Relaxed surfaces of Mn5Ga2Si (I4/mmm)

Miller indices refer to the conventional cell with roughly a = 3.8 Å, c = 14.0 Å. A slab's termination, or an adsorbate's site, needn't be the most stable one. Unless it was free, the lattice is the bulk crystal's, which may come from another functional.

A (114) slab (8 Ga, 20 Mn and 4 Si atoms, net moment 35.7 μB), relaxed in r2SCAN:
32
Lattice="5.2944 0 0 2.6472 9.0277 0 0 0 20.7747" pbc="T T F"
Ga 2.647 4.567 6.921
Mn 1.34 2.252 7.04
Mn 3.954 2.252 7.04
Ga 5.294 4.525 7.017
Si 2.647 0.01 7.098
Mn 3.974 6.764 7.147
Mn 6.615 6.764 7.147
Mn 0 0.001 7.158
Mn 1.33 0.676 9.302
Mn 3.965 0.676 9.302
Ga 2.647 2.997 9.281
Ga 5.294 2.971 9.283
Si 2.647 7.444 9.314
Mn 5.294 7.483 9.279
Mn 3.976 5.237 9.38
Mn 6.612 5.237 9.38
Mn 3.965 8.161 11.394
Mn 6.623 8.161 11.394
Ga 2.647 1.373 11.494
Ga 5.294 1.4 11.491
Mn 1.33 3.694 11.472
Mn 3.965 3.694 11.472
Mn 2.647 5.915 11.496
Si 5.294 5.954 11.46
Mn 5.294 4.369 13.616
Mn 3.968 6.634 13.628
Mn 6.621 6.634 13.628
Mn 1.34 2.118 13.735
Mn 3.954 2.118 13.735
Si 2.647 4.36 13.676
Ga 2.647 8.873 13.758
Ga 5.294 8.831 13.853

A (114) slab with H added as an adsorbate (16 Ga, 1 H, 40 Mn and 8 Si atoms, net moment 70.8 μB), relaxed in r2SCAN with the first 32 atoms held:
65
Lattice="2.6472 9.0277 0 -10.5887 0 0 0 0 20.7747" pbc="T T F"
Ga -7.942 4.567 5.671
Ga -2.647 4.567 5.671
Si -7.942 0.01 5.848
Si -2.647 0.01 5.848
Mn -9.248 2.252 5.79
Mn -6.635 2.252 5.79
Mn -3.954 2.252 5.79
Mn -1.34 2.252 5.79
Ga -5.294 4.525 5.767
Ga 0 4.525 5.767
Mn -5.294 0.001 5.908
Mn 0 0.001 5.908
Mn -6.615 6.764 5.897
Mn -3.974 6.764 5.897
Mn -1.321 6.764 5.897
Mn 1.321 6.764 5.897
Ga -7.942 2.997 8.031
Ga -5.294 2.971 8.033
Ga -2.647 2.997 8.031
Ga 0 2.971 8.033
Mn -5.294 7.483 8.029
Mn 0 7.483 8.029
Mn -9.259 0.676 8.052
Mn -6.624 0.676 8.052
Mn -3.965 0.676 8.052
Mn -1.33 0.676 8.052
Mn -6.612 5.237 8.13
Mn -3.976 5.237 8.13
Mn -1.318 5.237 8.13
Mn 1.318 5.237 8.13
Si -7.942 7.444 8.064
Si -2.647 7.444 8.064
Mn -3.966 8.152 10.15
Mn -1.331 8.16 10.144
Mn 1.331 8.162 10.146
Ga -7.939 1.384 10.225
Ga -5.298 1.396 10.249
Ga -2.648 1.371 10.244
Ga 0.002 1.396 10.245
Mn -9.26 3.698 10.217
Mn -6.62 3.701 10.234
Mn -3.971 3.692 10.235
Mn -1.331 3.689 10.219
Mn -7.943 5.924 10.236
Si -5.294 5.949 10.189
Mn -2.645 5.918 10.239
Si -0.002 5.954 10.214
Mn -6.62 8.157 10.154
Si -7.949 4.373 12.396
Mn -5.292 4.385 12.42
Si -2.639 4.361 12.397
Mn -0.002 4.372 12.359
Mn -6.594 6.633 12.355
Mn -3.994 6.634 12.353
Mn -1.338 6.625 12.383
Mn 1.339 6.625 12.383
Mn -9.25 2.14 12.479
Mn -6.632 2.138 12.494
Mn -3.956 2.115 12.498
Mn -1.338 2.118 12.486
Ga -7.931 8.864 12.515
Ga -5.294 8.867 12.485
Ga -2.657 8.862 12.517
Ga 0.001 8.825 12.598
H -5.292 6.005 13.436

A (114) slab with H added as an adsorbate (16 Ga, 1 H, 40 Mn and 8 Si atoms, net moment 71 μB), relaxed in r2SCAN with the first 32 atoms held:
65
Lattice="2.6472 9.0277 0 -10.5887 0 0 0 0 20.7747" pbc="T T F"
Ga -7.942 4.567 5.671
Ga -2.647 4.567 5.671
Si -7.942 0.01 5.848
Si -2.647 0.01 5.848
Mn -9.248 2.252 5.79
Mn -6.635 2.252 5.79
Mn -3.954 2.252 5.79
Mn -1.34 2.252 5.79
Ga -5.294 4.525 5.767
Ga 0 4.525 5.767
Mn -5.294 0.001 5.908
Mn 0 0.001 5.908
Mn -6.615 6.764 5.897
Mn -3.974 6.764 5.897
Mn -1.321 6.764 5.897
Mn 1.321 6.764 5.897
Ga -7.942 2.997 8.031
Ga -5.294 2.971 8.033
Ga -2.647 2.997 8.031
Ga 0 2.971 8.033
Mn -5.294 7.483 8.029
Mn 0 7.483 8.029
Mn -9.259 0.676 8.052
Mn -6.624 0.676 8.052
Mn -3.965 0.676 8.052
Mn -1.33 0.676 8.052
Mn -6.612 5.237 8.13
Mn -3.976 5.237 8.13
Mn -1.318 5.237 8.13
Mn 1.318 5.237 8.13
Si -7.942 7.444 8.064
Si -2.647 7.444 8.064
Mn -3.965 8.147 10.135
Mn -1.328 8.149 10.133
Ga -5.295 1.401 10.248
Ga 0 1.398 10.249
Mn -9.261 3.691 10.214
Mn -6.626 3.692 10.226
Mn -3.966 3.69 10.224
Mn -1.327 3.688 10.214
Mn -7.94 5.919 10.243
Si -5.299 5.944 10.212
Mn -2.648 5.905 10.237
Si 0.004 5.947 10.206
Mn -6.618 8.164 10.156
Mn 1.325 8.164 10.152
Ga -7.932 1.37 10.26
Ga -2.656 1.37 10.26
Mn 0.003 4.35 12.358
Si -7.959 4.356 12.394
Mn -5.298 4.385 12.4
Si -2.629 4.35 12.394
Mn -6.625 6.638 12.392
Mn -3.964 6.62 12.374
Mn -1.318 6.613 12.361
Mn 1.321 6.63 12.38
Mn -9.244 2.109 12.492
Mn -6.626 2.115 12.507
Mn -3.963 2.117 12.506
Mn -1.344 2.11 12.493
Ga -2.643 8.84 12.458
Ga -7.945 8.868 12.52
Ga -5.278 8.83 12.626
Ga -0.015 8.829 12.618
H -5.294 2.763 13.485

A (114) slab with N added as an adsorbate (16 Ga, 40 Mn, 1 N and 8 Si atoms, net moment 71.8 μB), relaxed in r2SCAN with the first 32 atoms held:
65
Lattice="2.6472 9.0277 0 -10.5887 0 0 0 0 20.7747" pbc="T T F"
Ga -7.942 4.567 5.671
Ga -2.647 4.567 5.671
Si -7.942 0.01 5.848
Si -2.647 0.01 5.848
Mn -9.248 2.252 5.79
Mn -6.635 2.252 5.79
Mn -3.954 2.252 5.79
Mn -1.34 2.252 5.79
Ga -5.294 4.525 5.767
Ga 0 4.525 5.767
Mn -5.294 0.001 5.908
Mn 0 0.001 5.908
Mn -6.615 6.764 5.897
Mn -3.974 6.764 5.897
Mn -1.321 6.764 5.897
Mn 1.321 6.764 5.897
Ga -7.942 2.997 8.031
Ga -5.294 2.971 8.033
Ga -2.647 2.997 8.031
Ga 0 2.971 8.033
Mn -5.294 7.483 8.029
Mn 0 7.483 8.029
Mn -9.259 0.676 8.052
Mn -6.624 0.676 8.052
Mn -3.965 0.676 8.052
Mn -1.33 0.676 8.052
Mn -6.612 5.237 8.13
Mn -3.976 5.237 8.13
Mn -1.318 5.237 8.13
Mn 1.318 5.237 8.13
Si -7.942 7.444 8.064
Si -2.647 7.444 8.064
Mn -6.623 8.148 10.13
Mn 1.327 8.138 10.132
Mn -3.97 8.164 10.149
Ga -5.292 1.392 10.242
Mn -9.261 3.692 10.237
Mn -6.618 3.687 10.208
Mn -3.969 3.687 10.209
Mn -1.331 3.692 10.239
Mn -7.939 5.911 10.225
Si -5.29 5.945 10.208
Mn -2.649 5.924 10.234
Si -0.005 5.931 10.235
Mn -1.319 8.154 10.154
Ga -7.955 1.366 10.27
Ga -2.631 1.362 10.27
Ga -0.001 1.4 10.267
Mn -5.29 4.335 12.349
Si -7.89 4.351 12.376
Si -2.696 4.354 12.379
Mn -0.003 4.385 12.421
Mn -6.604 6.6 12.355
Mn -3.976 6.622 12.377
Mn -1.33 6.612 12.388
Mn 1.327 6.59 12.37
Ga -7.94 8.802 12.446
Mn -6.624 2.097 12.482
Mn -3.959 2.094 12.481
Ga -2.648 8.85 12.514
Mn -9.24 2.117 12.581
Mn -1.348 2.113 12.584
Ga -5.309 8.821 12.636
Ga 0.016 8.813 12.638
N 0 2.966 13.502

A (114) slab with N added as an adsorbate (16 Ga, 40 Mn, 1 N and 8 Si atoms, net moment 70.5 μB), relaxed in r2SCAN with the first 32 atoms held:
65
Lattice="2.6472 9.0277 0 -10.5887 0 0 0 0 20.7747" pbc="T T F"
Ga -7.942 4.567 5.671
Ga -2.647 4.567 5.671
Si -7.942 0.01 5.848
Si -2.647 0.01 5.848
Mn -9.248 2.252 5.79
Mn -6.635 2.252 5.79
Mn -3.954 2.252 5.79
Mn -1.34 2.252 5.79
Ga -5.294 4.525 5.767
Ga 0 4.525 5.767
Mn -5.294 0.001 5.908
Mn 0 0.001 5.908
Mn -6.615 6.764 5.897
Mn -3.974 6.764 5.897
Mn -1.321 6.764 5.897
Mn 1.321 6.764 5.897
Ga -7.942 2.997 8.031
Ga -5.294 2.971 8.033
Ga -2.647 2.997 8.031
Ga 0 2.971 8.033
Mn -5.294 7.483 8.029
Mn 0 7.483 8.029
Mn -9.259 0.676 8.052
Mn -6.624 0.676 8.052
Mn -3.965 0.676 8.052
Mn -1.33 0.676 8.052
Mn -6.612 5.237 8.13
Mn -3.976 5.237 8.13
Mn -1.318 5.237 8.13
Mn 1.318 5.237 8.13
Si -7.942 7.444 8.064
Si -2.647 7.444 8.064
Mn -6.622 8.156 10.148
Mn -1.333 8.155 10.148
Mn 1.335 8.152 10.14
Ga -7.945 1.369 10.241
Ga -5.291 1.384 10.246
Ga -2.643 1.388 10.215
Ga -0.004 1.39 10.241
Mn -6.623 3.679 10.212
Mn -3.971 3.691 10.21
Mn -7.936 5.92 10.241
Mn -2.655 5.927 10.237
Si 0 5.947 10.206
Si -5.297 5.954 10.223
Mn -3.967 8.159 10.152
Mn -9.274 3.705 10.262
Mn -1.316 3.718 10.26
Si -7.924 4.337 12.384
Mn -5.3 4.365 12.352
Si -2.661 4.35 12.38
Mn -6.645 6.624 12.408
Mn -3.945 6.623 12.409
Mn -1.268 6.613 12.385
Mn 1.266 6.622 12.377
Mn -9.259 2.084 12.488
Mn -6.63 2.097 12.479
Mn -3.961 2.135 12.466
Mn -1.326 2.123 12.476
Ga -0.001 8.894 12.455
Mn 0.011 4.317 12.586
Ga -7.963 8.847 12.558
Ga -5.293 8.817 12.607
Ga -2.626 8.852 12.564
N 0.004 5.913 13.493

A (114) slab (16 Ga, 40 Mn and 8 Si atoms, net moment 71.7 μB), relaxed in r2SCAN with the first 32 atoms held:
64
Lattice="2.6472 9.0277 0 -10.5887 0 0 0 0 20.7747" pbc="T T F"
Ga -7.942 4.567 5.671
Ga -2.647 4.567 5.671
Si -7.942 0.01 5.848
Si -2.647 0.01 5.848
Mn -9.248 2.252 5.79
Mn -6.635 2.252 5.79
Mn -3.954 2.252 5.79
Mn -1.34 2.252 5.79
Ga -5.294 4.525 5.767
Ga 0 4.525 5.767
Mn -5.294 0.001 5.908
Mn 0 0.001 5.908
Mn -6.615 6.764 5.897
Mn -3.974 6.764 5.897
Mn -1.321 6.764 5.897
Mn 1.321 6.764 5.897
Ga -7.942 2.997 8.031
Ga -5.294 2.971 8.033
Ga -2.647 2.997 8.031
Ga 0 2.971 8.033
Mn -5.294 7.483 8.029
Mn 0 7.483 8.029
Mn -9.259 0.676 8.052
Mn -6.624 0.676 8.052
Mn -3.965 0.676 8.052
Mn -1.33 0.676 8.052
Mn -6.612 5.237 8.13
Mn -3.976 5.237 8.13
Mn -1.318 5.237 8.13
Mn 1.318 5.237 8.13
Si -7.942 7.444 8.064
Si -2.647 7.444 8.064
Mn -6.624 8.159 10.146
Mn -3.964 8.16 10.146
Mn -1.328 8.161 10.148
Mn 1.331 8.158 10.145
Ga -7.942 1.372 10.247
Ga -5.295 1.399 10.243
Ga -2.645 1.372 10.246
Ga 0 1.399 10.246
Mn -9.259 3.692 10.223
Mn -6.625 3.692 10.223
Mn -3.966 3.693 10.222
Mn -1.332 3.693 10.224
Mn -7.942 5.914 10.246
Mn -2.647 5.915 10.246
Si -5.295 5.953 10.212
Si -0.001 5.952 10.211
Si -7.94 4.362 12.426
Mn -5.294 4.366 12.364
Si -2.648 4.36 12.425
Mn 0 4.368 12.365
Mn -6.618 6.63 12.375
Mn -3.968 6.631 12.381
Mn -1.326 6.63 12.382
Mn 1.325 6.629 12.376
Mn -9.249 2.122 12.494
Mn -6.634 2.119 12.488
Mn -3.954 2.117 12.486
Mn -1.34 2.12 12.497
Ga -7.941 8.869 12.506
Ga -2.648 8.871 12.512
Ga -5.295 8.831 12.601
Ga 0.001 8.83 12.602
